Relaxed structures: amorphous Zn56Ge28W16 oxide

A learned potential made each cell by melting and quenching, and DFT then relaxed it at 0 K.

A cell of the glass, with its volume free (Ge11O62W6Zn22), relaxed in r2SCAN+rVV10:
101
Lattice="11.0364 0 0 0 11.0364 0 0 0 11.0364" pbc="T T T"
O 3.276 2.642 0.213
O 6.182 8.791 0.179
O 8.86 5.131 0.285
O 4.405 10.932 0.334
W 10.006 6.493 0.401
O 1.82 9.425 0.386
Ge 7.18 1.949 0.691
Zn 0.243 10.441 0.663
O 6.927 0.273 1.142
Zn 3.577 5.085 1.277
Ge 2.674 8.192 1.321
Ge 5.502 9.942 1.394
O 1.37 1.046 1.477
Zn 3.378 1.159 1.465
O 5.48 6.069 1.502
O 2.229 6.468 1.537
W 0.369 2.58 1.597
O 10.084 9.836 1.972
O 7.364 3.049 2.086
O 10.463 6.88 2.121
O 4.169 8.842 2.103
Zn 8.301 10.25 2.097
O 1.586 3.698 2.206
Zn 5.982 4.467 2.448
O 9.967 1.657 2.474
O 10.288 4.144 2.452
Zn 0.822 5.532 2.695
O 6.628 9.286 2.657
O 3.972 4.015 2.816
Zn 5.682 7.492 2.891
O 4.54 0.733 3.034
Ge 8.703 3.84 3.084
O 1.674 8.499 3.112
O 7.807 5.308 3.286
Zn 10.706 8.649 3.275
O 4.048 6.788 3.891
O 8.225 0.045 3.987
Ge 9.41 1.258 4.144
Ge 3.856 5.017 4.273
O 1.791 5.821 4.348
Ge 2.479 7.504 4.317
O 5.68 4.79 4.444
O 8.763 2.88 4.578
O 6.714 7.441 4.646
Zn 7.465 9.273 4.615
O 9.403 8.519 4.726
W 4.874 0.654 4.837
Ge 7.152 5.79 4.978
O 10.834 1.014 5.11
O 5.928 10.351 5.29
O 5.519 2.158 5.534
O 9.005 5.751 5.474
O 3.341 0.38 5.688
O 3.404 4.493 5.887
O 2.766 8.154 5.874
Ge 9.682 7.328 5.98
O 0.673 9.556 6.165
O 0.335 7.033 6.289
Zn 1.58 5.269 6.399
Zn 5.221 3.908 6.468
Ge 0.035 0.058 6.56
O 6.788 5.141 6.615
O 0.132 4.103 6.748
Zn 9.33 4.357 6.867
W 1.572 8.289 7.423
O 9.51 10.907 7.402
O 8.737 7.582 7.45
Zn 3.003 0.332 7.576
O 1.144 0.928 7.584
Zn 0.676 2.735 7.87
O 2.185 6.638 8.005
Zn 7.469 6.182 8.09
O 2.656 9.545 8.216
O 5.102 3.747 8.428
O 9.86 2.195 8.526
O 8.385 4.434 8.607
O 0.262 8.521 8.628
O 7.215 1.269 8.697
O 2.144 3.63 8.795
O 3.819 1.495 8.865
Zn 6.89 3.24 8.916
Zn 9.46 8.666 8.905
O 5.165 9.996 8.904
W 8.981 0.699 9.036
O 6.344 7.273 9.161
O 7.979 9.873 9.233
Ge 6.47 9.009 9.484
Zn 5.456 0.747 9.636
W 3.668 3.261 9.6
Zn 2.318 6.337 9.924
Zn 3.432 9.602 10.042
Zn 9.461 3.686 10.068
O 10.168 10.976 10.161
O 3.831 5.061 10.362
O 0.407 6.08 10.471
O 5.926 2.575 10.679
O 3.525 7.732 10.695
O 9.21 7.882 10.707
O 8.637 1.968 10.776
Zn 5.298 6.774 10.778
O 0.062 3.088 10.97

A cell of the glass, with its volume free (Ge11O62W6Zn22), relaxed in r2SCAN+rVV10:
101
Lattice="10.9981 0 0 0 10.9981 0 0 0 10.9981" pbc="T T T"
W 6.191 0.381 0.149
W 0.084 2.341 0.053
O 4.625 1.306 0.383
Zn 10.889 7.07 0.393
O 5.668 9.701 0.396
O 10.49 0.79 0.633
Zn 9.607 10.01 0.632
O 6.067 5.216 0.733
O 0.229 8.947 0.825
O 2.513 10.806 0.8
O 1.324 6.006 1.238
W 8.058 5.723 1.297
O 10.853 3.513 1.356
Ge 2.763 6.957 1.358
O 8.235 8.846 1.392
O 7.089 1.062 1.537
Zn 2.962 1.608 1.61
O 8.229 4.001 1.712
Ge 4.566 4.598 1.683
O 9.683 6.317 1.694
Ge 1.526 9.707 1.726
O 3.146 3.571 2.108
Zn 1.332 4.358 2.208
O 4.041 6.193 2.268
O 2.557 8.378 2.373
Zn 7.098 2.656 2.52
O 7.182 6.703 2.636
O 5.575 3.778 2.881
W 7.74 8.519 3.096
O 1.805 1.836 3.217
O 0.764 10.375 3.16
O 6.427 9.601 3.399
O 9.253 9.084 3.854
O 3.25 10.33 3.962
O 1.49 4.694 4.153
Ge 1.846 0.434 4.295
Zn 2.868 3.172 4.329
O 6.773 2.029 4.419
O 0.875 7.759 4.601
Zn 2.872 8.454 4.608
Zn 5.76 3.791 4.811
O 10.079 5.681 4.841
Zn 10.835 9.422 4.816
O 7.515 7.752 5.111
W 0.797 6.026 5.199
O 7.313 4.829 5.265
Zn 4.475 10.944 5.309
O 3.027 1.456 5.437
O 9.211 2.247 5.503
O 2.777 6.628 5.548
O 0.655 0.026 5.606
Zn 9.142 4.178 5.574
O 8.144 10.711 5.553
O 4.078 4.085 5.69
W 7.597 1.373 5.91
Ge 6.987 6.376 6.013
O 5.295 6.641 6.287
Zn 8.375 8.965 6.324
O 3.571 9.388 6.337
O 5.845 0.471 6.502
Ge 3.872 5.658 6.522
Zn 10.591 1.255 6.669
O 10.198 8.52 6.786
O 0.841 5.48 6.932
O 7.042 2.689 7.15
Zn 2.507 1.741 7.242
O 0.799 2.691 7.202
O 9.534 4.326 7.509
O 7.781 6.359 7.57
O 8.939 0.809 7.714
Ge 2.759 9.666 7.829
Zn 5.762 10.316 8.018
Ge 0.126 4.035 8.131
Zn 7.813 4.405 8.216
O 3.516 5.489 8.237
O 1.668 8.314 8.185
O 7.518 9.287 8.244
O 1.928 0.125 8.318
Zn 5.552 2.423 8.344
Ge 10.867 8.394 8.388
O 3.706 2.196 8.689
Ge 8.644 10.583 8.895
O 4.138 9.817 8.982
O 6.152 4.203 9.095
Zn 7.468 7.426 9.136
Zn 1.962 6.46 9.18
O 6.223 0.818 9.328
O 10.156 9.737 9.313
O 1.164 4.611 9.434
O 10.846 7.005 9.443
O 10.248 2.819 9.534
Zn 2.896 3.732 9.476
O 5.606 7.085 9.628
Zn 3.061 0.622 9.973
Ge 5.369 5.412 10.066
Zn 4.528 8.514 10.394
O 8.117 6.158 10.522
O 8.141 10.858 10.537
O 2.951 7.486 10.689
O 1.87 2.194 10.771
O 3.905 4.715 10.835

A cell of the glass, with its volume free (Ge10O63W7Zn22), relaxed in r2SCAN+rVV10:
102
Lattice="10.9344 0 0 0 10.9344 0 0 0 10.9344" pbc="T T T"
O 9.497 0.154 0.143
O 9.781 5.226 0.155
O 5.4 7.524 0.248
Zn 6.019 0.254 0.352
O 3.749 3.6 0.492
O 4.275 10.318 0.472
Zn 1.042 5.784 1.022
Zn 7.099 7.155 0.987
O 9.103 2.97 1.117
O 8.017 9.063 1.136
O 6.029 2.181 1.232
Zn 10.39 1.365 1.323
O 3.023 6.272 1.392
Ge 9.85 8.128 1.56
Zn 5.062 8.843 1.689
W 8.972 4.656 1.774
O 8.758 6.711 1.891
O 0.443 7.367 1.983
O 6.236 10.42 2.145
Zn 3.262 4.441 2.24
O 7.238 4.641 2.165
O 1.289 4.337 2.318
O 6.104 7.292 2.783
O 9.727 9.489 2.809
Zn 6.212 3.092 2.936
O 3.686 8.621 2.919
W 7.909 10.239 2.872
O 0.24 1.606 3.05
O 8.366 0.991 3.096
Zn 1.855 7.881 3.129
O 4.926 4.668 3.235
O 9.835 4.451 3.329
O 4.054 0.611 3.645
Ge 0.958 3.141 3.567
O 2.779 2.915 3.724
O 1.659 9.815 3.8
Ge 3.41 9.941 4.012
W 5.739 6.114 4.092
Zn 0.019 10.639 4.192
O 7.377 9.715 4.467
O 6.666 2.579 4.691
O 7.361 5.962 4.805
Ge 3.293 1.675 4.851
Zn 9.004 5.111 5.027
O 1.713 7.328 5.005
Zn 8.489 1.85 5.109
O 4.66 7.111 5.071
O 0.789 3.229 5.328
O 9.841 0.51 5.604
O 10.263 8.778 5.563
O 4.214 9.716 5.599
O 2.092 0.726 5.727
O 5.208 4.825 5.923
O 10.481 5.998 5.878
O 9.079 3.454 5.999
Zn 6.057 9.942 6.021
Ge 5.717 3.178 6.081
O 4.33 2.11 6.181
Zn 0.403 1.559 6.326
W 0.459 7.595 6.272
Zn 0.033 4.303 6.716
Zn 3.987 6.235 6.694
Zn 8.988 9.995 6.716
O 7.483 8.538 6.806
Zn 2.753 10.153 6.836
O 7.173 0.289 7
O 2.185 5.921 7.293
O 1.461 8.859 7.316
O 6.622 2.892 7.552
Zn 8.352 3.854 7.753
O 7.782 5.782 7.882
O 5.283 7.236 7.928
O 10.546 7.374 8.047
W 7.033 7.369 8.089
O 0.682 1.357 8.218
O 3.846 10.206 8.44
Ge 7.057 1.238 8.499
O 10.188 4.314 8.466
O 9.486 9.961 8.648
O 2.369 3.507 8.667
Ge 2.314 5.247 8.903
O 8.567 2.075 8.972
Zn 0.296 8.894 9.048
Zn 10.107 0.795 9.291
Zn 10.242 6.079 9.353
O 5.551 1.721 9.49
Ge 1.67 2.125 9.482
O 3.9 5.652 9.579
O 7.617 8.052 9.677
O 7.143 10.733 9.808
O 1.179 5.87 10.048
W 3.069 10.163 10.034
O 2.988 1.196 10.137
Zn 9.816 3.364 10.114
O 1.263 10.224 10.07
O 2.959 8.277 10.281
Ge 8.631 9.662 10.295
O 6.347 4.41 10.464
O 0.447 2.361 10.724
W 5.298 3.069 10.75
O 10.016 8.4 10.733
Ge 3.819 6.848 10.873

A cell of the glass, with its volume free (Ge11O62W6Zn22), relaxed in r2SCAN+rVV10:
101
Lattice="11.0116 0 0 0 11.0116 0 0 0 11.0116" pbc="T T T"
O 5.655 1.949 0.013
W 5.652 8.46 0.263
O 2.767 0.716 0.42
W 10.484 8.784 0.406
Zn 0.774 0.636 0.545
O 9.315 5.631 0.625
O 0.569 7.277 0.578
Ge 5.61 3.504 0.84
Zn 2.883 5.096 1.033
O 8.133 0.985 1.189
O 0.956 9.697 1.179
O 7.233 3.942 1.298
Zn 8.963 2.848 1.446
O 6.123 7.02 1.352
O 5.51 9.839 1.377
Zn 7.66 5.87 1.469
O 3.148 7.047 1.548
O 9.195 8.507 1.508
Zn 6.308 0.62 1.624
O 10.936 1.923 1.718
Zn 10.847 5.8 1.782
O 1.311 4.532 1.942
O 4.488 4.317 2.039
Ge 3.285 0.865 2.082
Zn 2.335 8.701 2.227
O 4.824 1.626 2.482
Zn 4.611 6.394 2.566
Ge 0.767 3.056 2.768
O 9.931 3.988 2.802
O 2.382 2.184 2.863
O 3.077 10.376 2.964
O 6.89 0.466 3.546
Zn 4.145 3.137 3.567
O 7.734 5.813 3.569
O 10.491 6.626 3.586
O 7.644 3.092 3.903
Ge 8.786 4.459 4.039
O 1.977 7.885 4.008
O 5.024 6.232 4.385
O 10.589 9.434 4.375
O 0.848 3.202 4.593
W 0.306 7.828 4.622
O 7.056 8.246 4.578
W 7.64 1.434 4.786
Ge 6.683 6.556 4.838
Zn 3.395 10.491 4.831
O 9.51 1.488 4.974
O 3.473 3.952 5.117
O 3.401 1.399 5.508
O 9.356 4.557 5.642
O 5.211 10.306 5.598
Ge 2.235 2.742 5.7
O 8.05 10.692 5.676
Zn 10.026 10.707 5.713
Ge 6.748 9.509 5.752
Zn 10.424 2.906 5.994
Zn 3.985 5.566 5.996
O 6.542 1.924 6.111
O 2.287 9.627 6.144
O 6.805 5.923 6.445
O 0.168 7.408 6.357
O 0.965 1.564 6.54
Zn 4.888 0.995 6.66
O 3.323 7.165 6.776
O 1.844 3.93 7.105
Zn 8.296 4.624 7.338
O 7.133 8.982 7.369
O 10.749 10.25 7.451
W 2.968 8.731 7.567
O 9.527 3.002 7.73
Ge 0.987 0.398 7.886
O 4.109 4.847 8.019
Zn 7.366 7.226 7.982
Zn 10.776 8.29 8.031
O 4.558 9.227 8.084
O 9.029 6.25 8.153
O 5.173 0.848 8.53
O 2.465 10.75 8.501
O 6.805 3.944 8.572
Zn 6.354 10.233 8.651
W 2.392 4.256 8.843
O 1.704 8.176 8.826
Ge 5.565 5.091 9.078
O 7.772 0.599 9.199
Zn 6.512 2.138 9.17
Ge 10.463 2.83 9.157
O 0.482 1.395 9.289
O 0.534 4.188 9.434
O 6.113 6.701 9.374
O 2.96 2.749 9.469
Zn 3.657 0.81 9.717
O 9.904 8.25 9.743
Zn 9.377 6.175 9.92
O 2.543 5.581 10.108
O 6.899 9.097 10.194
O 9.347 2.475 10.474
O 4.056 8.473 10.511
Ge 8.76 0.725 10.603
O 4.912 4.57 10.619
Zn 2.338 7.49 10.617
O 10.148 10.67 10.794
